Relaxed structures from a DFT study of Ir(CH2CCH2)(CO)3 adsorbed on Ir(211)

They can include metastable forms and reference structures, such as a clean host or a free molecule. Learned potentials proposed many of the starting structures, and made any amorphous part.

A slab (C6H4Ir121O3), relaxed in rev-vdW-DF2 with the first 60 atoms held:
134
Lattice="13.643 0 0 -2.7286 13.3674 0 0 0 27.5" pbc="T T F"
Ir 6.822 0 6
Ir -0.273 1.337 6
Ir 6.276 2.674 6
Ir -0.819 4.01 6
Ir 5.73 5.347 6
Ir -1.364 6.684 6
Ir 5.184 8.02 6
Ir -1.91 9.357 6
Ir 4.639 10.694 6
Ir -2.456 12.031 6
Ir 2.183 0.446 6.788
Ir 8.732 1.782 6.788
Ir 1.637 3.119 6.788
Ir 8.186 4.456 6.788
Ir 1.091 5.792 6.788
Ir 7.64 7.129 6.788
Ir 0.546 8.466 6.788
Ir 7.094 9.803 6.788
Ir 0 11.139 6.788
Ir 6.549 12.476 6.788
Ir 11.187 0.891 7.575
Ir 4.093 2.228 7.575
Ir 10.642 3.565 7.575
Ir 3.547 4.901 7.575
Ir 10.096 6.238 7.575
Ir 3.002 7.575 7.575
Ir 9.55 8.912 7.575
Ir 2.456 10.248 7.575
Ir 9.004 11.585 7.575
Ir 1.91 12.922 7.575
Ir 0 0 8.363
Ir 6.549 1.337 8.363
Ir -0.546 2.674 8.363
Ir 6.003 4.01 8.363
Ir -1.091 5.347 8.363
Ir 5.457 6.684 8.363
Ir -1.637 8.02 8.363
Ir 4.912 9.357 8.363
Ir -2.183 10.694 8.363
Ir 4.366 12.031 8.363
Ir 9.004 0.446 9.151
Ir 1.91 1.782 9.151
Ir 8.459 3.119 9.151
Ir 1.364 4.456 9.151
Ir 7.913 5.792 9.151
Ir 0.819 7.129 9.151
Ir 7.367 8.466 9.151
Ir 0.273 9.803 9.151
Ir 6.822 11.139 9.151
Ir -0.273 12.476 9.151
Ir 4.366 0.891 9.938
Ir 10.914 2.228 9.938
Ir 3.82 3.565 9.938
Ir 10.369 4.901 9.938
Ir 3.274 6.238 9.938
Ir 9.823 7.575 9.938
Ir 2.729 8.912 9.938
Ir 9.277 10.248 9.938
Ir 2.183 11.585 9.938
Ir 8.732 12.922 9.938
Ir 13.349 1.331 10.718
Ir 6.25 2.668 10.715
Ir 12.798 4.006 10.719
Ir 5.702 5.345 10.728
Ir 12.256 6.683 10.714
Ir 5.162 8.032 10.707
Ir 11.72 9.357 10.714
Ir 4.611 10.69 10.72
Ir 11.17 12.025 10.716
Ir 4.067 13.359 10.716
Ir 2.152 0.438 11.461
Ir 8.692 1.777 11.454
Ir 1.608 3.114 11.453
Ir 8.14 4.459 11.479
Ir 1.058 5.785 11.456
Ir 7.597 7.146 11.507
Ir 0.514 8.457 11.45
Ir 7.056 9.786 11.484
Ir -0.026 11.133 11.461
Ir 6.513 12.465 11.455
Ir 9.551 8.915 12.245
Ir 9.009 11.582 12.244
Ir 11.192 0.893 12.253
Ir 4.106 2.238 12.272
Ir 10.641 3.565 12.258
Ir 3.541 4.904 12.279
Ir 10.068 6.24 12.256
Ir 2.992 7.579 12.276
Ir 2.468 10.238 12.274
Ir 1.919 12.912 12.277
Ir 6.546 1.334 13.131
Ir 13.086 2.661 13.141
Ir 6.006 4 13.145
Ir 12.538 5.346 13.139
Ir 5.43 6.704 13.075
Ir 4.893 9.365 13.111
Ir 4.366 12.034 13.141
Ir 10.912 13.364 13.133
Ir 11.973 8.03 13.15
Ir -2.176 10.693 13.152
Ir 0.731 7.146 13.745
Ir 8.991 0.443 13.781
Ir 1.9 1.784 13.787
Ir 8.453 3.103 13.787
Ir 1.305 4.411 13.768
Ir 7.877 5.784 13.842
Ir 0.261 9.777 13.787
Ir 6.804 11.169 13.774
Ir -0.288 12.475 13.781
Ir 7.355 8.485 14.001
Ir 4.275 0.844 14.509
Ir 10.823 2.207 14.499
Ir 10.286 4.875 14.501
Ir 3.092 6.183 14.54
Ir 9.813 7.532 14.505
Ir 9.259 10.305 14.497
Ir 2.082 11.54 14.51
Ir 8.65 12.918 14.497
Ir 3.723 3.533 14.579
Ir 2.673 8.873 14.618
Ir 5.601 5.613 15.515
C 7.471 8.716 15.847
C 3.321 7.567 16.121
C 4.588 4.059 16.346
H 5.362 8.182 16.346
C 2.318 6.634 16.548
H 1.261 6.905 16.536
C 4.703 7.358 16.607
C 6.947 5.514 16.808
O 7.539 8.834 17.002
H 2.586 5.865 17.284
O 4.508 3.599 17.436
O 7.728 5.473 17.66
H 4.752 7.131 17.681

A slab (C6H4Ir121O3), relaxed in rev-vdW-DF2 with the first 60 atoms held:
134
Lattice="13.643 0 0 -2.7286 13.3674 0 0 0 27.5" pbc="T T F"
Ir 6.822 0 6
Ir -0.273 1.337 6
Ir 6.276 2.674 6
Ir -0.819 4.01 6
Ir 5.73 5.347 6
Ir -1.364 6.684 6
Ir 5.184 8.02 6
Ir -1.91 9.357 6
Ir 4.639 10.694 6
Ir -2.456 12.031 6
Ir 2.183 0.446 6.788
Ir 8.732 1.782 6.788
Ir 1.637 3.119 6.788
Ir 8.186 4.456 6.788
Ir 1.091 5.792 6.788
Ir 7.64 7.129 6.788
Ir 0.546 8.466 6.788
Ir 7.094 9.803 6.788
Ir 0 11.139 6.788
Ir 6.549 12.476 6.788
Ir 11.187 0.891 7.575
Ir 4.093 2.228 7.575
Ir 10.642 3.565 7.575
Ir 3.547 4.901 7.575
Ir 10.096 6.238 7.575
Ir 3.002 7.575 7.575
Ir 9.55 8.912 7.575
Ir 2.456 10.248 7.575
Ir 9.004 11.585 7.575
Ir 1.91 12.922 7.575
Ir 0 0 8.363
Ir 6.549 1.337 8.363
Ir -0.546 2.674 8.363
Ir 6.003 4.01 8.363
Ir -1.091 5.347 8.363
Ir 5.457 6.684 8.363
Ir -1.637 8.02 8.363
Ir 4.912 9.357 8.363
Ir -2.183 10.694 8.363
Ir 4.366 12.031 8.363
Ir 9.004 0.446 9.151
Ir 1.91 1.782 9.151
Ir 8.459 3.119 9.151
Ir 1.364 4.456 9.151
Ir 7.913 5.792 9.151
Ir 0.819 7.129 9.151
Ir 7.367 8.466 9.151
Ir 0.273 9.803 9.151
Ir 6.822 11.139 9.151
Ir -0.273 12.476 9.151
Ir 4.366 0.891 9.938
Ir 10.914 2.228 9.938
Ir 3.82 3.565 9.938
Ir 10.369 4.901 9.938
Ir 3.274 6.238 9.938
Ir 9.823 7.575 9.938
Ir 2.729 8.912 9.938
Ir 9.277 10.248 9.938
Ir 2.183 11.585 9.938
Ir 8.732 12.922 9.938
Ir 13.345 1.335 10.72
Ir 6.252 2.665 10.728
Ir 12.807 4.002 10.719
Ir 5.702 5.339 10.725
Ir 12.258 6.674 10.714
Ir 5.154 8.019 10.711
Ir 11.709 9.349 10.715
Ir 4.613 10.691 10.719
Ir 11.163 12.026 10.717
Ir 4.066 13.358 10.722
Ir 2.156 0.443 11.457
Ir 8.688 1.785 11.486
Ir 1.614 3.109 11.463
Ir 8.155 4.444 11.471
Ir 1.064 5.777 11.459
Ir 7.601 7.124 11.452
Ir 0.511 8.453 11.451
Ir 7.055 9.797 11.45
Ir -0.035 11.135 11.453
Ir 6.512 12.475 11.459
Ir 10.107 6.233 12.25
Ir 11.184 0.899 12.255
Ir 4.092 2.233 12.302
Ir 10.62 3.561 12.265
Ir 3.554 4.879 12.29
Ir 3.009 7.567 12.264
Ir 9.551 8.916 12.251
Ir 2.458 10.261 12.265
Ir 9.01 11.588 12.256
Ir 1.902 12.935 12.276
Ir 6.544 1.305 13.107
Ir 6.005 4.025 13.079
Ir 12.543 5.339 13.138
Ir 5.46 6.698 13.121
Ir 12 8.01 13.139
Ir 4.905 9.354 13.136
Ir 11.44 10.674 13.136
Ir 4.368 12.032 13.137
Ir 10.905 13.36 13.139
Ir -0.544 2.674 13.168
Ir 9.006 0.436 13.792
Ir 1.866 1.758 13.765
Ir 1.355 4.44 13.783
Ir 7.914 5.83 13.768
Ir 0.792 7.115 13.773
Ir 7.347 8.473 13.778
Ir 0.234 9.784 13.768
Ir 6.801 11.138 13.781
Ir -0.323 12.442 13.764
Ir 8.422 3.154 14.036
Ir 10.867 2.185 14.507
Ir 10.33 4.94 14.503
Ir 3.152 6.261 14.509
Ir 9.736 7.582 14.497
Ir 2.609 8.886 14.495
Ir 9.179 10.232 14.5
Ir 2.066 11.515 14.492
Ir 8.646 12.894 14.502
Ir 4.249 0.779 14.602
Ir 3.804 3.665 14.714
Ir 6.164 2.423 15.668
C 8.028 3.495 15.925
C 5.244 4.348 15.962
C 4.365 1.784 16.52
C 3.316 2.817 16.633
O 5.512 5.268 16.645
H 2.299 2.402 16.687
C 4.137 0.396 16.753
C 7.047 1.306 16.869
O 8.472 4.013 16.892
H 3.15 0.087 17.112
H 2.229 13.11 17.058
H 3.47 3.558 17.428
O 7.545 0.597 17.633

A slab (C6H4Ir121O3), relaxed in rev-vdW-DF2 with the first 60 atoms held:
134
Lattice="13.643 0 0 -2.7286 13.3674 0 0 0 27.5" pbc="T T F"
Ir 6.822 0 6
Ir -0.273 1.337 6
Ir 6.276 2.674 6
Ir -0.819 4.01 6
Ir 5.73 5.347 6
Ir -1.364 6.684 6
Ir 5.184 8.02 6
Ir -1.91 9.357 6
Ir 4.639 10.694 6
Ir -2.456 12.031 6
Ir 2.183 0.446 6.788
Ir 8.732 1.782 6.788
Ir 1.637 3.119 6.788
Ir 8.186 4.456 6.788
Ir 1.091 5.792 6.788
Ir 7.64 7.129 6.788
Ir 0.546 8.466 6.788
Ir 7.094 9.803 6.788
Ir 0 11.139 6.788
Ir 6.549 12.476 6.788
Ir 11.187 0.891 7.575
Ir 4.093 2.228 7.575
Ir 10.642 3.565 7.575
Ir 3.547 4.901 7.575
Ir 10.096 6.238 7.575
Ir 3.002 7.575 7.575
Ir 9.55 8.912 7.575
Ir 2.456 10.248 7.575
Ir 9.004 11.585 7.575
Ir 1.91 12.922 7.575
Ir 0 0 8.363
Ir 6.549 1.337 8.363
Ir -0.546 2.674 8.363
Ir 6.003 4.01 8.363
Ir -1.091 5.347 8.363
Ir 5.457 6.684 8.363
Ir -1.637 8.02 8.363
Ir 4.912 9.357 8.363
Ir -2.183 10.694 8.363
Ir 4.366 12.031 8.363
Ir 9.004 0.446 9.151
Ir 1.91 1.782 9.151
Ir 8.459 3.119 9.151
Ir 1.364 4.456 9.151
Ir 7.913 5.792 9.151
Ir 0.819 7.129 9.151
Ir 7.367 8.466 9.151
Ir 0.273 9.803 9.151
Ir 6.822 11.139 9.151
Ir -0.273 12.476 9.151
Ir 4.366 0.891 9.938
Ir 10.914 2.228 9.938
Ir 3.82 3.565 9.938
Ir 10.369 4.901 9.938
Ir 3.274 6.238 9.938
Ir 9.823 7.575 9.938
Ir 2.729 8.912 9.938
Ir 9.277 10.248 9.938
Ir 2.183 11.585 9.938
Ir 8.732 12.922 9.938
Ir 13.349 1.331 10.716
Ir 6.249 2.675 10.721
Ir 12.801 4.01 10.716
Ir 5.707 5.343 10.724
Ir 12.26 6.683 10.717
Ir 5.166 8.017 10.721
Ir 11.713 9.351 10.716
Ir 4.616 10.687 10.717
Ir 11.163 12.023 10.716
Ir 4.068 13.363 10.721
Ir 2.15 0.438 11.456
Ir 8.694 1.775 11.452
Ir 1.607 3.118 11.456
Ir 8.15 4.46 11.482
Ir 1.061 5.786 11.456
Ir 7.602 7.124 11.494
Ir 0.52 8.458 11.453
Ir 7.061 9.783 11.492
Ir -0.036 11.13 11.457
Ir 6.512 12.463 11.456
Ir 10.641 3.565 12.246
Ir 11.195 0.89 12.253
Ir 4.093 2.239 12.272
Ir 3.543 4.921 12.293
Ir 10.071 6.238 12.255
Ir 3.001 7.581 12.283
Ir 9.527 8.9 12.255
Ir 2.461 10.254 12.253
Ir 9.004 11.578 12.252
Ir 1.919 12.913 12.268
Ir 6.543 1.33 13.144
Ir 13.092 2.671 13.131
Ir 5.991 3.981 13.113
Ir 5.426 6.697 13.055
Ir 4.881 9.379 13.1
Ir 11.452 10.689 13.142
Ir 4.362 12.03 13.141
Ir 10.909 13.365 13.137
Ir 12.549 5.346 13.153
Ir 11.99 8.023 13.151
Ir 8.988 0.437 13.777
Ir 1.889 1.775 13.781
Ir 8.452 3.091 13.773
Ir 1.339 4.441 13.777
Ir 0.764 7.12 13.758
Ir 0.238 9.791 13.774
Ir 6.81 11.142 13.787
Ir -0.297 12.477 13.778
Ir 7.89 5.732 14.003
Ir 7.324 8.481 14.037
Ir 4.261 0.863 14.504
Ir 10.833 2.196 14.496
Ir 3.713 3.525 14.515
Ir 10.357 4.841 14.495
Ir 9.824 7.568 14.497
Ir 9.225 10.28 14.503
Ir 2.066 11.551 14.504
Ir 8.642 12.914 14.497
Ir 3.209 6.187 14.622
Ir 2.587 8.921 14.576
Ir 5.882 6.732 15.739
C 7.761 5.588 15.931
C 7.164 8.35 16.032
C 3.201 7.814 16.136
H 4.883 9.143 16.342
H 1.364 6.717 16.579
C 2.455 6.68 16.601
C 4.525 8.163 16.678
O 8.261 5.193 16.923
O 7.544 8.914 17.001
C 5.476 5.733 17.258
H 2.865 6.071 17.415
H 4.587 8.095 17.774
O 5.237 5.09 18.187

A slab (C6H4Ir121O3), relaxed in rev-vdW-DF2 with the first 60 atoms held:
134
Lattice="13.643 0 0 -2.7286 13.3674 0 0 0 27.5" pbc="T T F"
Ir 6.822 0 6
Ir -0.273 1.337 6
Ir 6.276 2.674 6
Ir -0.819 4.01 6
Ir 5.73 5.347 6
Ir -1.364 6.684 6
Ir 5.184 8.02 6
Ir -1.91 9.357 6
Ir 4.639 10.694 6
Ir -2.456 12.031 6
Ir 2.183 0.446 6.788
Ir 8.732 1.782 6.788
Ir 1.637 3.119 6.788
Ir 8.186 4.456 6.788
Ir 1.091 5.792 6.788
Ir 7.64 7.129 6.788
Ir 0.546 8.466 6.788
Ir 7.094 9.803 6.788
Ir 0 11.139 6.788
Ir 6.549 12.476 6.788
Ir 11.187 0.891 7.575
Ir 4.093 2.228 7.575
Ir 10.642 3.565 7.575
Ir 3.547 4.901 7.575
Ir 10.096 6.238 7.575
Ir 3.002 7.575 7.575
Ir 9.55 8.912 7.575
Ir 2.456 10.248 7.575
Ir 9.004 11.585 7.575
Ir 1.91 12.922 7.575
Ir 0 0 8.363
Ir 6.549 1.337 8.363
Ir -0.546 2.674 8.363
Ir 6.003 4.01 8.363
Ir -1.091 5.347 8.363
Ir 5.457 6.684 8.363
Ir -1.637 8.02 8.363
Ir 4.912 9.357 8.363
Ir -2.183 10.694 8.363
Ir 4.366 12.031 8.363
Ir 9.004 0.446 9.151
Ir 1.91 1.782 9.151
Ir 8.459 3.119 9.151
Ir 1.364 4.456 9.151
Ir 7.913 5.792 9.151
Ir 0.819 7.129 9.151
Ir 7.367 8.466 9.151
Ir 0.273 9.803 9.151
Ir 6.822 11.139 9.151
Ir -0.273 12.476 9.151
Ir 4.366 0.891 9.938
Ir 10.914 2.228 9.938
Ir 3.82 3.565 9.938
Ir 10.369 4.901 9.938
Ir 3.274 6.238 9.938
Ir 9.823 7.575 9.938
Ir 2.729 8.912 9.938
Ir 9.277 10.248 9.938
Ir 2.183 11.585 9.938
Ir 8.732 12.922 9.938
Ir 13.35 1.335 10.718
Ir 6.249 2.667 10.717
Ir 12.805 4.007 10.72
Ir 5.712 5.345 10.717
Ir 12.258 6.675 10.721
Ir 5.155 8.014 10.722
Ir 11.714 9.353 10.715
Ir 4.61 10.688 10.716
Ir 11.166 12.026 10.719
Ir 4.066 13.362 10.719
Ir 7.613 7.126 11.45
Ir 2.151 0.447 11.458
Ir 8.695 1.773 11.454
Ir 1.604 3.137 11.497
Ir 8.143 4.446 11.459
Ir 1.056 5.785 11.503
Ir 0.519 8.449 11.471
Ir 7.054 9.795 11.456
Ir -0.031 11.132 11.45
Ir 6.51 12.467 11.454
Ir 11.193 0.89 12.261
Ir 4.097 2.239 12.266
Ir 10.638 3.561 12.26
Ir 3.544 4.905 12.285
Ir 10.097 6.239 12.262
Ir 3.004 7.548 12.287
Ir 9.56 8.913 12.261
Ir 2.467 10.232 12.265
Ir 9.01 11.587 12.26
Ir 1.913 12.931 12.261
Ir 6.544 1.339 13.14
Ir 13.074 2.65 13.107
Ir 5.988 4.005 13.14
Ir 12.514 5.343 13.112
Ir 5.473 6.686 13.115
Ir 11.997 8.026 13.117
Ir 4.911 9.362 13.139
Ir 11.453 10.694 13.144
Ir 4.361 12.029 13.14
Ir 10.913 13.363 13.145
Ir 8.983 0.44 13.778
Ir 1.903 1.763 13.779
Ir 8.432 3.112 13.781
Ir 7.894 5.791 13.779
Ir 0.769 7.142 13.835
Ir 7.353 8.464 13.776
Ir 0.25 9.808 13.774
Ir 6.803 11.136 13.78
Ir -0.296 12.463 13.775
Ir 1.269 4.403 13.969
Ir 4.276 0.842 14.5
Ir 10.802 2.205 14.507
Ir 10.256 4.874 14.505
Ir 9.719 7.554 14.505
Ir 2.623 8.94 14.517
Ir 9.177 10.23 14.504
Ir 2.085 11.569 14.499
Ir 8.629 12.9 14.503
Ir 3.773 3.499 14.567
Ir 3.326 6.279 14.563
C 0.598 4.185 15.822
H 5.413 6.039 16.411
Ir 1.34 6.119 16.356
C -0.382 6.989 16.367
O 0.038 3.442 16.545
C 3.342 5.347 16.513
C 4.363 6.351 16.462
C 3.638 3.914 16.636
O -1.373 7.498 16.671
H 4.197 7.325 16.927
H 2.836 3.295 17.055
H 4.604 3.698 17.118
C 1.397 6.029 18.235
O 1.456 6.004 19.385

A slab (C6H4Ir121O3), relaxed in rev-vdW-DF2 with the first 60 atoms held:
134
Lattice="13.643 0 0 -2.7286 13.3674 0 0 0 27.5" pbc="T T F"
Ir 6.822 0 6
Ir -0.273 1.337 6
Ir 6.276 2.674 6
Ir -0.819 4.01 6
Ir 5.73 5.347 6
Ir -1.364 6.684 6
Ir 5.184 8.02 6
Ir -1.91 9.357 6
Ir 4.639 10.694 6
Ir -2.456 12.031 6
Ir 2.183 0.446 6.788
Ir 8.732 1.782 6.788
Ir 1.637 3.119 6.788
Ir 8.186 4.456 6.788
Ir 1.091 5.792 6.788
Ir 7.64 7.129 6.788
Ir 0.546 8.466 6.788
Ir 7.094 9.803 6.788
Ir 0 11.139 6.788
Ir 6.549 12.476 6.788
Ir 11.187 0.891 7.575
Ir 4.093 2.228 7.575
Ir 10.642 3.565 7.575
Ir 3.547 4.901 7.575
Ir 10.096 6.238 7.575
Ir 3.002 7.575 7.575
Ir 9.55 8.912 7.575
Ir 2.456 10.248 7.575
Ir 9.004 11.585 7.575
Ir 1.91 12.922 7.575
Ir 0 0 8.363
Ir 6.549 1.337 8.363
Ir -0.546 2.674 8.363
Ir 6.003 4.01 8.363
Ir -1.091 5.347 8.363
Ir 5.457 6.684 8.363
Ir -1.637 8.02 8.363
Ir 4.912 9.357 8.363
Ir -2.183 10.694 8.363
Ir 4.366 12.031 8.363
Ir 9.004 0.446 9.151
Ir 1.91 1.782 9.151
Ir 8.459 3.119 9.151
Ir 1.364 4.456 9.151
Ir 7.913 5.792 9.151
Ir 0.819 7.129 9.151
Ir 7.367 8.466 9.151
Ir 0.273 9.803 9.151
Ir 6.822 11.139 9.151
Ir -0.273 12.476 9.151
Ir 4.366 0.891 9.938
Ir 10.914 2.228 9.938
Ir 3.82 3.565 9.938
Ir 10.369 4.901 9.938
Ir 3.274 6.238 9.938
Ir 9.823 7.575 9.938
Ir 2.729 8.912 9.938
Ir 9.277 10.248 9.938
Ir 2.183 11.585 9.938
Ir 8.732 12.922 9.938
Ir 13.349 1.332 10.717
Ir 6.251 2.675 10.721
Ir 12.801 4.01 10.717
Ir 5.707 5.342 10.728
Ir 12.26 6.684 10.72
Ir 5.163 8.021 10.716
Ir 11.715 9.349 10.718
Ir 4.613 10.689 10.716
Ir 11.164 12.023 10.718
Ir 4.069 13.366 10.717
Ir 2.149 0.438 11.454
Ir 8.694 1.777 11.452
Ir 1.604 3.119 11.458
Ir 8.15 4.466 11.485
Ir 1.06 5.785 11.457
Ir 7.602 7.124 11.493
Ir 0.519 8.456 11.456
Ir 7.064 9.788 11.478
Ir -0.036 11.13 11.456
Ir 6.513 12.464 11.454
Ir 10.64 3.567 12.245
Ir 11.194 0.891 12.251
Ir 4.094 2.242 12.268
Ir 3.54 4.917 12.293
Ir 10.071 6.24 12.26
Ir 3.011 7.572 12.282
Ir 9.529 8.901 12.258
Ir 2.465 10.243 12.273
Ir 9.004 11.58 12.251
Ir 1.917 12.917 12.26
Ir 6.544 1.329 13.141
Ir 13.087 2.669 13.131
Ir 5.991 3.98 13.115
Ir 5.441 6.693 13.063
Ir 4.894 9.377 13.089
Ir 11.45 10.688 13.141
Ir 4.364 12.036 13.139
Ir 10.909 13.365 13.142
Ir 12.548 5.35 13.151
Ir 11.992 8.022 13.153
Ir 8.988 0.44 13.777
Ir 1.882 1.776 13.777
Ir 8.454 3.09 13.771
Ir 1.337 4.442 13.782
Ir 0.781 7.122 13.773
Ir 0.244 9.8 13.78
Ir 6.811 11.146 13.779
Ir -0.301 12.477 13.775
Ir 7.328 8.478 13.979
Ir 7.877 5.738 14.053
Ir 4.258 0.866 14.5
Ir 10.834 2.197 14.496
Ir 3.719 3.507 14.514
Ir 10.355 4.844 14.494
Ir 9.805 7.577 14.505
Ir 2.606 8.92 14.538
Ir 9.213 10.271 14.505
Ir 2.066 11.587 14.502
Ir 8.642 12.911 14.496
Ir 3.196 6.194 14.599
Ir 5.768 6.559 15.766
C 7.741 5.415 15.939
C 6.77 8.361 15.915
C 3.873 7.314 16.313
C 3.578 8.752 16.393
H 4.439 9.429 16.411
C 2.9 6.33 16.721
O 8.207 4.942 16.911
O 6.905 9.047 16.873
H 1.905 6.678 17.019
H 3.223 5.413 17.217
H 2.847 9.013 17.175
C 5.791 6.157 17.593
O 5.784 5.89 18.713
